Relaxed crystal structures

ZrRh3C (Pm-3m), relaxed in PBE:
{"group": "Pm-3m", "cell": {"a": 4.124}, "sites": [["Zr", "1a", 0, 0, 0], ["Rh", "3c", 0, 0.5, 0.5], ["C", "1b", 0.5, 0.5, 0.5]]}

Hf3CdC (Pm-3m), relaxed in PBE:
{"group": "Pm-3m", "cell": {"a": 4.515}, "sites": [["Cd", "1a", 0, 0, 0], ["Hf", "3c", 0, 0.5, 0.5], ["C", "1b", 0.5, 0.5, 0.5]]}

Sc3SnC (Pm-3m), relaxed in PBE:
{"group": "Pm-3m", "cell": {"a": 4.532}, "sites": [["Sn", "1a", 0, 0, 0], ["Sc", "3c", 0, 0.5, 0.5], ["C", "1b", 0.5, 0.5, 0.5]]}
